Relaxed structures from a DFT study of C at the coincidence interface of Ru(0001) with Ta-terminated WC-type TaN(0001)

They can include metastable forms and reference structures, such as a clean host or a free molecule. Learned potentials proposed many of the starting structures, and made any amorphous part.

A periodic cell (CN39Ru96Ta52), relaxed in r2SCAN with the first 42 atoms held:
188
Lattice="10.8172 0 0 -5.4086 9.368 0 -5.4086 3.1227 23.8692" pbc="T T T"
Ru -0.046 1.542 0.071
Ru 8.016 1.461 0.108
Ru 2.66 1.69 0.108
Ru -1.348 3.868 0.1
Ru 1.404 4 0.096
Ru -2.651 6.147 0.096
Ru -0.004 6.244 0.089
Ru 5.537 6.213 0.108
Ru 2.725 6.268 0.1
Ru -4.056 8.632 0.071
Ru -1.39 8.596 0.1
Ru 1.235 8.585 0.096
Ru 4.089 8.559 0.071
Ru 5.303 1.584 0.248
Ru 6.787 3.802 0.248
Ru 4.124 3.978 0.248
N 0.848 2.87 20.222
N -6.237 6.509 20.219
N -3.352 7.193 20.222
N 2.492 8.669 20.222
N -5.413 9.367 20.196
N -2.526 10.082 20.219
N -7.475 11.509 20.219
N 3.747 3.616 20.254
N -4.156 4.309 20.254
N -1.231 5.017 20.259
N 1.672 5.795 20.259
N -0.453 7.92 20.259
N 0.396 10.807 20.254
Ta 5.404 3.121 21.706
Ta -2.441 3.787 21.707
Ta 0.52 4.522 21.709
Ta 3.342 5.363 21.707
Ta -4.619 5.99 21.709
Ta -1.757 6.651 21.709
Ta 1.225 7.559 21.709
Ta -6.657 8.221 21.673
Ta -3.798 8.862 21.673
Ta -0.914 9.583 21.707
Ta -8.734 10.367 21.709
Ta -5.783 11.017 21.673
Ta -2.886 11.743 21.709
Ru -1.414 2.316 2.245
Ru -0.036 4.688 2.217
Ru -1.393 7.04 2.215
Ru 1.321 7.035 2.216
Ru 4.061 7.034 2.249
Ru -5.445 9.38 2.232
Ru -2.759 9.42 2.244
Ru 6.718 2.31 2.317
Ru 1.286 2.361 2.255
Ru 3.986 2.379 2.314
Ru -2.727 4.677 2.267
Ru 2.68 4.712 2.263
Ru 5.414 4.712 2.322
Ru -4.073 7.061 2.258
Ru 2.674 9.349 2.256
Ru -0.061 9.376 2.264
Ru -0.069 6.263 4.336
Ru 1.289 8.597 4.346
Ru -0.07 1.583 4.362
Ru 2.627 1.59 4.374
Ru 5.337 1.581 4.397
Ru 8.053 1.563 4.375
Ru -1.415 3.913 4.358
Ru 1.28 3.926 4.35
Ru 3.997 3.933 4.4
Ru 6.708 3.913 4.403
Ru -2.761 6.268 4.359
Ru 2.643 6.268 4.358
Ru 5.362 6.278 4.365
Ru -4.111 8.618 4.359
Ru -1.424 8.611 4.355
Ru 4 8.6 4.358
Ru -1.453 2.367 6.526
Ru 1.246 2.377 6.529
Ru 3.961 2.373 6.538
Ru 6.674 2.376 6.543
Ru -2.798 4.725 6.516
Ru -0.112 4.701 6.504
Ru 2.601 4.695 6.489
Ru 5.314 4.717 6.532
Ru 1.254 7.048 6.484
Ru -4.142 7.075 6.517
Ru -1.457 7.075 6.496
Ru 3.963 7.057 6.506
Ru -5.485 9.405 6.493
Ru -2.798 9.418 6.528
Ru -0.08 9.402 6.506
Ru 2.616 9.391 6.516
Ru -0.128 1.595 8.645
Ru 8.001 1.572 8.645
Ru -1.503 3.92 8.631
Ru 1.191 3.932 8.617
Ru 2.555 6.225 8.574
Ru -2.838 6.322 8.634
Ru -0.153 6.276 8.565
Ru 5.305 6.295 8.605
Ru 1.266 8.601 8.589
Ru -1.443 8.677 8.601
Ru 3.975 8.651 8.598
Ru 2.573 1.63 8.662
Ru 5.315 1.607 8.652
Ru 3.927 3.941 8.666
Ru 6.633 3.954 8.665
Ru -4.159 8.659 8.661
Ru 1.176 6.952 10.646
Ru 3.756 7.118 10.597
Ru -0.279 4.782 10.734
Ru -1.453 7.166 10.655
Ru -0.02 9.415 10.73
Ru -1.549 2.351 10.825
Ru 1.134 2.445 10.832
Ru 3.979 2.405 10.81
Ru 6.618 2.437 10.831
Ru 2.506 4.679 10.772
Ru 5.236 4.678 10.797
Ru -2.884 4.793 10.776
Ru -4.12 7.129 10.804
Ru 2.592 9.317 10.784
Ru -5.511 9.436 10.826
Ru -2.773 9.491 10.795
C 5.02 6.42 11.814
Ta 2.561 2.345 13.067
Ta 5.489 3.094 13.109
Ta -2.338 3.759 13.075
Ta 0.596 4.509 13.081
Ta 3.492 5.305 13.09
Ta -1.59 6.605 13.081
Ta 1.336 7.531 13.067
Ta -6.568 8.157 13.093
Ta -3.723 8.835 13.101
Ta -0.87 9.553 13.072
Ta 2.143 10.354 13.076
Ta -5.72 10.997 13.087
Ta -4.413 5.916 13.219
N 3.799 3.589 14.544
N -1.144 4.985 14.548
N 1.751 5.765 14.524
N -0.366 7.896 14.519
N 0.448 10.783 14.539
N -2.005 2.125 14.566
N 0.902 2.847 14.562
N -4.078 4.256 14.593
N 4.661 6.47 14.611
N -3.257 7.166 14.591
N 2.57 8.655 14.551
N -5.356 9.346 14.574
N -2.475 10.053 14.561
Ta 1.298 7.432 15.947
Ta 2.541 2.385 15.958
Ta 5.45 3.095 15.97
Ta -2.435 3.808 15.968
Ta 0.479 4.546 15.957
Ta 3.381 5.273 15.965
Ta -4.518 5.974 16.006
Ta -1.604 6.696 15.961
Ta -6.608 8.152 15.967
Ta -3.698 8.861 15.968
Ta -0.796 9.584 15.954
Ta 2.121 10.308 15.957
Ta -5.773 11.028 15.963
N 0.871 2.875 17.394
N 3.776 3.593 17.4
N -4.122 4.295 17.413
N -1.206 5.025 17.4
N 1.699 5.76 17.395
N -6.209 6.472 17.405
N -3.284 7.185 17.407
N -0.385 7.91 17.393
N 2.52 8.635 17.391
N -5.376 9.353 17.392
N -2.465 10.075 17.393
N 0.438 10.79 17.397
N -7.459 11.511 17.395
Ta 5.422 3.112 18.84
Ta -2.473 3.827 18.835
Ta 0.441 4.561 18.836
Ta 3.345 5.286 18.834
Ta -4.557 5.99 18.84
Ta -1.646 6.708 18.838
Ta 1.256 7.444 18.832
Ta -6.645 8.163 18.818
Ta -3.73 8.875 18.819
Ta -0.827 9.596 18.83
Ta -8.73 10.319 18.827
Ta -5.806 11.042 18.817
Ta -2.895 11.768 18.828

A periodic cell (CN39Ru96Ta52), relaxed in r2SCAN with the first 42 atoms held:
188
Lattice="10.8172 0 0 -5.4086 9.368 0 -5.4086 3.1227 23.8692" pbc="T T T"
Ru -0.046 1.542 0.071
Ru 8.016 1.461 0.108
Ru 2.66 1.69 0.108
Ru -1.348 3.868 0.1
Ru 1.404 4 0.096
Ru -2.651 6.147 0.096
Ru -0.004 6.244 0.089
Ru 5.537 6.213 0.108
Ru 2.725 6.268 0.1
Ru -4.056 8.632 0.071
Ru -1.39 8.596 0.1
Ru 1.235 8.585 0.096
Ru 4.089 8.559 0.071
Ru 5.303 1.584 0.248
Ru 6.787 3.802 0.248
Ru 4.124 3.978 0.248
N 0.848 2.87 20.222
N -6.237 6.509 20.219
N -3.352 7.193 20.222
N 2.492 8.669 20.222
N -5.413 9.367 20.196
N -2.526 10.082 20.219
N -7.475 11.509 20.219
N 3.747 3.616 20.254
N -4.156 4.309 20.254
N -1.231 5.017 20.259
N 1.672 5.795 20.259
N -0.453 7.92 20.259
N 0.396 10.807 20.254
Ta 5.404 3.121 21.706
Ta -2.441 3.787 21.707
Ta 0.52 4.522 21.709
Ta 3.342 5.363 21.707
Ta -4.619 5.99 21.709
Ta -1.757 6.651 21.709
Ta 1.225 7.559 21.709
Ta -6.657 8.221 21.673
Ta -3.798 8.862 21.673
Ta -0.914 9.583 21.707
Ta -8.734 10.367 21.709
Ta -5.783 11.017 21.673
Ta -2.886 11.743 21.709
Ru -1.393 2.293 2.249
Ru -0.015 4.666 2.217
Ru -1.37 7.018 2.215
Ru 1.344 7.016 2.219
Ru -5.425 9.357 2.239
Ru -2.739 9.397 2.247
Ru 1.305 2.339 2.26
Ru 6.74 2.288 2.321
Ru 4.005 2.357 2.319
Ru -2.706 4.653 2.267
Ru 2.7 4.692 2.269
Ru 5.436 4.69 2.322
Ru -4.05 7.037 2.257
Ru 4.085 7.012 2.251
Ru 2.696 9.326 2.262
Ru -0.039 9.356 2.265
Ru -0.025 6.221 4.332
Ru -0.034 1.539 4.369
Ru 5.373 1.539 4.405
Ru 8.09 1.519 4.379
Ru 2.661 1.553 4.383
Ru -1.378 3.872 4.359
Ru 1.324 3.888 4.362
Ru 4.033 3.894 4.407
Ru 6.741 3.871 4.41
Ru -2.722 6.227 4.353
Ru 2.691 6.227 4.367
Ru 5.399 6.237 4.383
Ru -4.077 8.578 4.366
Ru -1.386 8.57 4.353
Ru 1.325 8.554 4.356
Ru 4.04 8.558 4.371
Ru -1.401 2.3 6.529
Ru 1.304 2.315 6.537
Ru 4.014 2.308 6.544
Ru 6.728 2.306 6.542
Ru -0.052 4.641 6.492
Ru 2.662 4.647 6.531
Ru -2.743 4.663 6.513
Ru 5.373 4.66 6.547
Ru -4.087 7.011 6.516
Ru -1.386 7.01 6.486
Ru 1.328 6.975 6.495
Ru 4.035 6.983 6.536
Ru -5.441 9.341 6.528
Ru -0.027 9.337 6.499
Ru 2.671 9.317 6.529
Ru -2.742 9.356 6.52
Ru -0.075 1.517 8.646
Ru 8.063 1.479 8.643
Ru -1.445 3.85 8.607
Ru 1.261 3.856 8.633
Ru -2.748 6.249 8.601
Ru -0.051 6.187 8.563
Ru 2.69 6.179 8.636
Ru 1.326 8.502 8.585
Ru 4.035 8.53 8.639
Ru -4.093 8.584 8.636
Ru -1.376 8.588 8.595
Ru 2.631 1.546 8.668
Ru 5.379 1.511 8.661
Ru 4.01 3.856 8.659
Ru 6.708 3.862 8.659
Ru 5.399 6.223 8.668
Ru -1.331 7.047 10.625
Ru -2.811 4.718 10.739
Ru -0.205 4.658 10.693
Ru 1.297 6.815 10.701
Ru 0.04 9.293 10.745
Ru 4.036 2.306 10.796
Ru 6.63 2.318 10.822
Ru 1.212 2.375 10.842
Ru 2.635 4.559 10.767
Ru 5.34 4.586 10.818
Ru 4.075 6.87 10.834
Ru -4.001 7.065 10.803
Ru 2.584 9.076 10.836
Ru -2.695 9.388 10.795
Ru -1.518 2.352 10.855
Ru -5.378 9.308 10.889
C -6.936 9.998 11.945
Ta -0.227 1.751 13.144
Ta 2.58 2.4 13.078
Ta 5.423 3.165 13.098
Ta -2.384 3.837 13.076
Ta 0.555 4.593 13.083
Ta 3.347 5.361 13.081
Ta -4.596 6.003 13.074
Ta -1.719 6.671 13.069
Ta 1.253 7.592 13.087
Ta -6.635 8.172 13.106
Ta -3.764 8.865 13.097
Ta -0.891 9.605 13.07
Ta 2.058 10.44 13.072
N 3.769 3.636 14.547
N -4.131 4.33 14.538
N -1.198 5.05 14.537
N 1.694 5.828 14.548
N -0.427 7.94 14.526
N 0.429 10.832 14.535
N -2.041 2.179 14.566
N 0.893 2.918 14.589
N 4.595 6.526 14.563
N -3.333 7.203 14.554
N 2.515 8.69 14.564
N -5.381 9.392 14.578
N -2.497 10.094 14.564
Ta 2.521 2.424 15.966
Ta 5.425 3.138 15.96
Ta -2.473 3.853 15.956
Ta 0.444 4.592 15.962
Ta 3.347 5.311 15.962
Ta -4.558 6.012 15.958
Ta -1.651 6.733 15.951
Ta 1.257 7.473 15.957
Ta -6.644 8.189 15.965
Ta -3.732 8.897 15.963
Ta -0.828 9.621 15.954
Ta 2.092 10.348 15.956
Ta -5.802 11.07 15.973
N 0.852 2.905 17.398
N 3.758 3.621 17.398
N -4.146 4.328 17.395
N -1.233 5.053 17.396
N 1.675 5.786 17.398
N -6.229 6.496 17.392
N -3.316 7.206 17.392
N -0.415 7.935 17.394
N 2.497 8.664 17.391
N -5.4 9.379 17.389
N -2.487 10.1 17.392
N 0.418 10.819 17.394
N -7.481 11.54 17.391
Ta 5.412 3.127 18.835
Ta -2.486 3.842 18.831
Ta 0.428 4.575 18.837
Ta 3.334 5.3 18.832
Ta -4.57 6.004 18.828
Ta -1.662 6.721 18.834
Ta 1.243 7.457 18.835
Ta -6.657 8.175 18.816
Ta -3.743 8.887 18.816
Ta -0.839 9.61 18.83
Ta -8.741 10.334 18.827
Ta -5.817 11.056 18.818
Ta -2.906 11.781 18.83

A periodic cell (CN39Ru95Ta52), relaxed in r2SCAN with the first 42 atoms held:
187
Lattice="10.8172 0 0 -5.4086 9.368 0 -5.4086 3.1227 23.8692" pbc="T T T"
Ru -0.046 1.542 0.071
Ru 8.016 1.461 0.108
Ru 2.66 1.69 0.108
Ru -1.348 3.868 0.1
Ru 1.404 4 0.096
Ru -2.651 6.147 0.096
Ru -0.004 6.244 0.089
Ru 5.537 6.213 0.108
Ru 2.725 6.268 0.1
Ru -4.056 8.632 0.071
Ru -1.39 8.596 0.1
Ru 1.235 8.585 0.096
Ru 4.089 8.559 0.071
Ru 5.303 1.584 0.248
Ru 6.787 3.802 0.248
Ru 4.124 3.978 0.248
N 0.848 2.87 20.222
N -6.237 6.509 20.219
N -3.352 7.193 20.222
N 2.492 8.669 20.222
N -5.413 9.367 20.196
N -2.526 10.082 20.219
N -7.475 11.509 20.219
N 3.747 3.616 20.254
N -4.156 4.309 20.254
N -1.231 5.017 20.259
N 1.672 5.795 20.259
N -0.453 7.92 20.259
N 0.396 10.807 20.254
Ta 5.404 3.121 21.706
Ta -2.441 3.787 21.707
Ta 0.52 4.522 21.709
Ta 3.342 5.363 21.707
Ta -4.619 5.99 21.709
Ta -1.757 6.651 21.709
Ta 1.225 7.559 21.709
Ta -6.657 8.221 21.673
Ta -3.798 8.862 21.673
Ta -0.914 9.583 21.707
Ta -8.734 10.367 21.709
Ta -5.783 11.017 21.673
Ta -2.886 11.743 21.709
Ru -1.346 2.296 2.246
Ru 0.029 4.673 2.234
Ru -1.325 7.022 2.227
Ru 1.387 7.019 2.226
Ru -5.377 9.355 2.244
Ru 1.351 2.341 2.264
Ru 6.786 2.29 2.322
Ru 4.053 2.361 2.328
Ru -2.661 4.657 2.28
Ru 2.744 4.698 2.273
Ru 5.479 4.692 2.329
Ru -4 7.035 2.271
Ru 4.133 7.009 2.259
Ru 2.743 9.326 2.269
Ru -2.692 9.395 2.256
Ru 0.009 9.358 2.277
Ru 0.057 1.538 4.381
Ru 5.463 1.537 4.416
Ru 8.173 1.518 4.386
Ru 2.747 1.55 4.383
Ru -1.284 3.876 4.369
Ru 1.41 3.892 4.362
Ru 4.128 3.9 4.416
Ru 6.836 3.877 4.407
Ru -2.625 6.236 4.387
Ru 0.065 6.232 4.361
Ru 2.774 6.231 4.394
Ru 5.494 6.239 4.4
Ru -3.989 8.578 4.387
Ru -1.296 8.574 4.38
Ru 1.411 8.558 4.374
Ru 4.123 8.558 4.385
Ru -1.268 2.291 6.492
Ru 1.434 2.32 6.539
Ru 6.868 2.317 6.548
Ru 2.801 4.648 6.528
Ru -2.594 4.668 6.536
Ru 0.093 4.658 6.514
Ru -1.241 7.021 6.536
Ru 1.453 6.983 6.542
Ru -5.32 9.338 6.536
Ru 0.101 9.336 6.546
Ru -2.609 9.358 6.537
Ru 4.147 2.324 6.552
Ru 5.525 4.664 6.559
Ru -3.937 7.008 6.558
Ru 4.174 6.984 6.557
Ru 2.799 9.319 6.552
Ru 2.799 1.555 8.65
Ru 5.541 1.55 8.649
Ru -1.216 3.866 8.583
Ru 1.425 3.889 8.619
Ru 6.935 3.905 8.649
Ru 2.875 6.169 8.645
Ru 0.086 1.514 8.658
Ru 8.23 1.48 8.669
Ru 4.221 3.868 8.684
Ru -2.519 6.238 8.662
Ru 0.136 6.159 8.662
Ru 5.604 6.206 8.678
Ru 1.484 8.508 8.655
Ru 4.187 8.525 8.665
Ru -3.937 8.575 8.662
Ru -1.24 8.62 8.668
Ru -1.313 2.322 10.764
Ru 4.281 2.302 10.82
Ru 6.9 2.292 10.769
Ru 1.349 2.398 10.773
Ru 2.803 4.498 10.755
Ru 1.59 6.739 10.768
Ru 4.292 6.91 10.831
Ru -0.921 7.265 10.818
Ru -5.317 9.321 10.838
Ru -2.582 9.478 10.823
Ru 0.248 9.476 10.785
Ru 5.689 4.604 10.904
Ru -1.612 4.845 10.889
Ru -3.76 7.117 10.887
Ru 2.812 9.149 10.863
C -3.272 5.38 11.736
Ta 0.316 4.586 12.908
Ta 2.445 2.405 13.06
Ta 5.274 3.131 13.093
Ta -2.588 3.769 13.058
Ta 3.221 5.407 13.06
Ta -4.801 6.054 13.143
Ta -1.847 6.71 13.09
Ta 1.115 7.538 13.075
Ta -6.741 8.247 13.101
Ta -3.858 8.878 13.087
Ta -0.974 9.589 13.067
Ta 1.997 10.352 13.066
Ta -5.844 11.035 13.07
N -2.137 2.165 14.537
N 0.776 2.91 14.489
N 3.662 3.645 14.53
N -4.25 4.339 14.546
N -1.328 5.035 14.489
N 1.564 5.81 14.491
N -0.541 7.923 14.536
N 0.328 10.82 14.522
N 4.475 6.534 14.593
N -3.436 7.211 14.572
N 2.415 8.68 14.559
N -5.477 9.382 14.573
N -2.583 10.095 14.551
Ta 2.436 2.426 15.939
Ta -2.556 3.846 15.94
Ta 0.354 4.58 15.899
Ta 3.255 5.307 15.949
Ta 1.171 7.461 15.946
Ta -0.906 9.619 15.95
Ta 2.013 10.341 15.948
Ta -5.879 11.067 15.941
Ta 5.346 3.137 15.953
Ta -4.645 6.013 15.974
Ta -1.734 6.727 15.954
Ta -6.728 8.189 15.967
Ta -3.809 8.9 15.96
N 0.791 2.905 17.37
N 3.698 3.619 17.388
N -4.201 4.324 17.392
N -1.285 5.045 17.376
N 1.609 5.777 17.379
N -6.293 6.494 17.396
N -3.371 7.205 17.394
N -0.469 7.931 17.39
N 2.437 8.659 17.388
N -5.453 9.382 17.385
N -2.541 10.102 17.384
N 0.365 10.817 17.389
N -7.533 11.537 17.381
Ta 5.383 3.126 18.831
Ta -2.513 3.839 18.823
Ta 0.397 4.571 18.819
Ta 3.302 5.297 18.827
Ta -4.599 6.003 18.83
Ta -1.689 6.718 18.831
Ta 1.212 7.454 18.83
Ta -6.686 8.175 18.816
Ta -3.77 8.889 18.814
Ta -0.866 9.609 18.826
Ta -8.769 10.332 18.823
Ta -5.844 11.056 18.807
Ta -2.935 11.781 18.819

A slab (CN39Ru96Ta52), relaxed in r2SCAN with the first 42 atoms held:
188
Lattice="10.8172 0 0 -5.4086 9.368 0 0 0 34.49" pbc="T T F"
N 2.883 0.714 13.628
N 8.751 2.142 13.628
N 0.848 2.871 13.631
N 4.58 6.51 13.628
N -3.352 7.194 13.631
N 2.492 8.67 13.631
N 5.404 9.367 13.605
N 5.805 1.44 13.663
N 3.747 3.616 13.663
N 6.661 4.31 13.663
N -1.231 5.018 13.668
N 1.672 5.795 13.668
N -0.453 7.921 13.668
Ta 4.495 0.215 15.116
Ta 7.492 1 15.118
Ta -0.374 1.65 15.082
Ta 2.523 2.375 15.118
Ta 5.404 3.122 15.115
Ta 8.376 3.787 15.116
Ta 0.52 4.523 15.118
Ta 3.342 5.363 15.116
Ta 6.198 5.991 15.118
Ta -1.757 6.651 15.118
Ta 1.225 7.56 15.118
Ta 4.16 8.221 15.082
Ta -3.798 8.863 15.082
Ru 4.09 2.314 17.349
Ru 6.762 2.387 17.349
Ru 5.362 4.665 17.349
Ru 2.726 0.024 17.378
Ru 1.235 2.34 17.374
Ru 9.427 2.351 17.378
Ru 2.607 4.584 17.386
Ru -2.748 4.813 17.386
Ru 4.06 6.991 17.378
Ru -4.005 7.124 17.374
Ru 0.128 9.337 17.386
Ru 2.757 9.27 17.374
Ru 5.404 9.367 17.368
Ru -0.106 4.707 17.526
Ru 1.378 6.925 17.526
Ru -1.285 7.102 17.526
C -0.004 6.244 5.446
Ta 4.548 0.322 6.51
Ta 7.471 0.958 6.513
Ta -0.43 1.677 6.499
Ta 2.498 2.414 6.512
Ta 5.405 3.122 6.532
Ta 8.258 3.781 6.51
Ta 0.422 4.514 6.468
Ta 3.407 5.263 6.51
Ta 6.245 5.994 6.513
Ta -1.715 6.741 6.468
Ta 1.281 7.478 6.468
Ta 4.165 8.16 6.499
Ta -3.747 8.897 6.499
N -1.259 5.033 7.948
N 1.673 5.763 7.948
N -0.426 7.938 7.948
N 10.813 -0.001 7.958
N 2.905 0.735 7.97
N 5.81 1.446 7.981
N 8.721 2.151 7.97
N 0.835 2.854 7.967
N 3.751 3.609 7.981
N 6.653 4.311 7.981
N 4.587 6.48 7.969
N -3.361 7.213 7.966
N 2.513 8.667 7.966
Ta 4.569 0.237 9.367
Ta 7.481 0.958 9.371
Ta -0.42 1.68 9.358
Ta 2.492 2.406 9.371
Ta 5.405 3.122 9.385
Ta 8.321 3.841 9.367
Ta 0.413 4.566 9.352
Ta 3.324 5.288 9.367
Ta 6.24 6.002 9.371
Ta -1.666 6.723 9.352
Ta 1.241 7.445 9.352
Ta 4.157 8.167 9.358
Ta -3.749 8.887 9.358
N 10.813 -0.001 10.783
N 2.908 0.722 10.798
N 5.816 1.438 10.812
N 8.731 2.16 10.798
N 0.83 2.889 10.795
N 3.74 3.607 10.812
N 6.657 4.32 10.812
N -1.246 5.044 10.796
N 1.657 5.77 10.796
N 4.574 6.484 10.798
N -3.327 7.2 10.795
N -0.423 7.921 10.796
N 2.485 8.645 10.795
Ta 4.563 0.236 12.242
Ta 7.479 0.959 12.239
Ta -0.416 1.682 12.222
Ta 2.494 2.407 12.239
Ta 8.325 3.837 12.242
Ta 0.419 4.568 12.241
Ta 3.326 5.293 12.242
Ta 6.241 6 12.239
Ta -1.668 6.717 12.241
Ta 1.237 7.45 12.241
Ta 4.154 8.169 12.222
Ta -3.75 8.883 12.222
Ta 5.404 3.122 12.251
Ru 1.348 0.782 19.501
Ru 4.093 0.776 19.525
Ru 6.779 0.801 19.535
Ru 9.455 0.783 19.501
Ru -0.032 3.121 19.549
Ru 2.702 3.091 19.536
Ru 5.401 3.123 19.514
Ru 8.088 3.162 19.525
Ru 4.023 5.43 19.525
Ru 6.724 5.476 19.535
Ru -2.701 7.829 19.548
Ru 2.711 7.787 19.548
Ru 5.401 7.803 19.501
Ru 1.339 5.42 19.598
Ru -1.395 5.492 19.597
Ru 0.034 7.824 19.597
Ru 2.7 0.011 21.641
Ru 8.114 0.001 21.64
Ru 10.809 0 21.621
Ru 1.34 2.333 21.64
Ru 4.053 2.337 21.641
Ru 6.753 2.348 21.641
Ru 9.446 2.339 21.641
Ru 5.394 4.681 21.641
Ru 4.056 7.017 21.64
Ru 6.748 7.034 21.64
Ru 5.414 0.015 21.653
Ru -0.021 4.677 21.678
Ru 2.704 4.664 21.653
Ru 8.085 4.687 21.653
Ru -1.359 7.04 21.678
Ru 1.356 7.018 21.677
Ru 1.34 0.779 23.799
Ru 4.048 0.781 23.805
Ru 6.755 0.784 23.807
Ru 9.458 0.782 23.799
Ru -0.012 3.118 23.802
Ru 2.693 3.119 23.807
Ru 5.398 3.124 23.796
Ru 8.102 3.126 23.805
Ru -1.367 5.466 23.807
Ru 1.344 5.462 23.807
Ru 4.044 5.465 23.805
Ru 6.746 5.469 23.807
Ru -2.719 7.811 23.802
Ru -0.008 7.812 23.807
Ru 2.699 7.809 23.803
Ru 5.397 7.81 23.798
Ru 2.692 0.003 25.942
Ru 5.396 0.003 25.942
Ru 8.103 0 25.941
Ru 10.805 0.001 25.942
Ru 1.339 2.342 25.941
Ru 4.046 2.344 25.942
Ru 6.747 2.343 25.942
Ru 9.452 2.341 25.942
Ru -0.012 4.683 25.945
Ru 2.694 4.684 25.943
Ru 5.397 4.683 25.942
Ru 8.099 4.684 25.942
Ru -1.365 7.028 25.945
Ru 1.342 7.027 25.946
Ru 4.047 7.027 25.942
Ru 6.749 7.029 25.941
Ru 1.341 0.783 27.987
Ru 4.047 0.785 27.988
Ru 6.748 0.781 27.989
Ru 9.453 0.782 27.987
Ru -0.014 3.124 27.986
Ru 2.692 3.125 27.989
Ru 5.397 3.124 27.99
Ru 8.098 3.124 27.988
Ru -1.366 5.467 27.986
Ru 1.341 5.463 27.986
Ru 4.047 5.463 27.988
Ru 6.751 5.465 27.989
Ru -2.715 7.809 27.986
Ru -0.009 7.809 27.986
Ru 2.693 7.807 27.986
Ru 5.398 7.807 27.987
